Relaxed point defects in MnFe6Co5 (Cmmm)

Each is one defect in a periodic cell, named by the atoms that it adds and removes. Nearby atoms may have rearranged, and its site needn't be the most stable one. Unless it was free, the lattice is the bulk crystal's, which may come from another functional.

One interstitial S atom (Co30Fe36Mn6S, net moment 173.9 μB), relaxed in r2SCAN with the lattice free:
73
Lattice="6.0619 -6.0587 5.7763 6.0619 -6.0587 -5.7763 6.0619 6.0587 -5.7763" pbc="T T T"
Fe 10.113 -0.011 -9.56
Co 10.113 -2.106 -8.596
Fe 14.142 -4.025 -7.269
Fe 10.113 -4.06 -7.219
Fe 8.077 -2.073 -7.219
Fe 12.15 -2.073 -7.219
Fe 10.113 -0.011 -7.152
Fe 8.077 2.05 -7.219
Co 8.089 -4.07 -5.783
Co 12.137 -4.07 -5.783
Co 10.113 -2.049 -5.783
Mn 8.042 -0.011 -5.783
Fe 10.113 -0.011 -4.413
Fe 8.099 -6.07 -4.299
Fe 12.127 -6.07 -4.299
Fe 10.113 -4.06 -4.346
Fe 6.085 -4.025 -4.296
Fe 14.142 -4.025 -4.296
Fe 8.077 -2.073 -4.346
Fe 12.15 -2.073 -4.346
Fe 6.027 -0.011 -4.323
Fe 8.077 2.05 -4.346
Fe 6.085 4.002 -4.296
Co 10.113 -2.106 -2.97
Co 8.012 -0.011 -2.982
Co 8.098 -8.088 -2.896
Co 12.129 -8.088 -2.896
Co 10.113 -6.07 -2.903
Co 8.098 -4.052 -2.896
Co 12.129 -4.052 -2.896
Co 6.067 -2.029 -2.893
Co 4.051 -0.011 -2.886
Co 6.067 2.007 -2.892
Co 6.153 -6.07 -2.807
Co 14.074 -6.07 -2.807
Co 4.051 -3.975 -2.819
Fe 10.113 -0.011 -2.006
Fe 12.147 -10.084 -1.493
Fe 10.113 -8.091 -1.48
Fe 8.138 -6.07 -1.466
Fe 12.089 -6.07 -1.466
Fe 10.113 -4.049 -1.48
Fe 8.08 -2.056 -1.493
Fe 12.147 -2.056 -1.493
Fe 2.037 -0.011 -1.49
Fe 6.065 -0.011 -1.49
Fe 6.088 -4.009 -1.443
Fe 4.051 -2.021 -1.443
Co 10.113 -9.998 -0.006
Co 8.104 -8.091 -0.006
Co 12.123 -8.091 -0.006
Mn 6.122 -6.07 -0.006
Mn 10.113 -6.07 -0.006
Co 4.051 -4.033 -0.006
Co 8.104 -4.049 -0.006
Co 12.123 -4.049 -0.006
Co 10.113 -2.142 -0.006
Co 2.027 -2.011 -0.006
Co 6.075 -2.011 -0.006
Mn 0.073 -0.011 -0.006
Mn 4.051 -0.011 -0.006
Mn 8.03 -0.011 -0.006
S 10.113 -0.011 -0.006
Fe 6.088 -4.009 1.431
Fe 4.051 -2.021 1.43
Fe 10.113 -8.091 1.467
Fe 8.138 -6.07 1.454
Fe 10.113 -4.049 1.467
Fe 8.08 -2.056 1.481
Co 6.153 -6.07 2.795
Co 4.051 -3.975 2.807
Co 8.098 -8.088 2.884
Co 8.098 -4.052 2.884
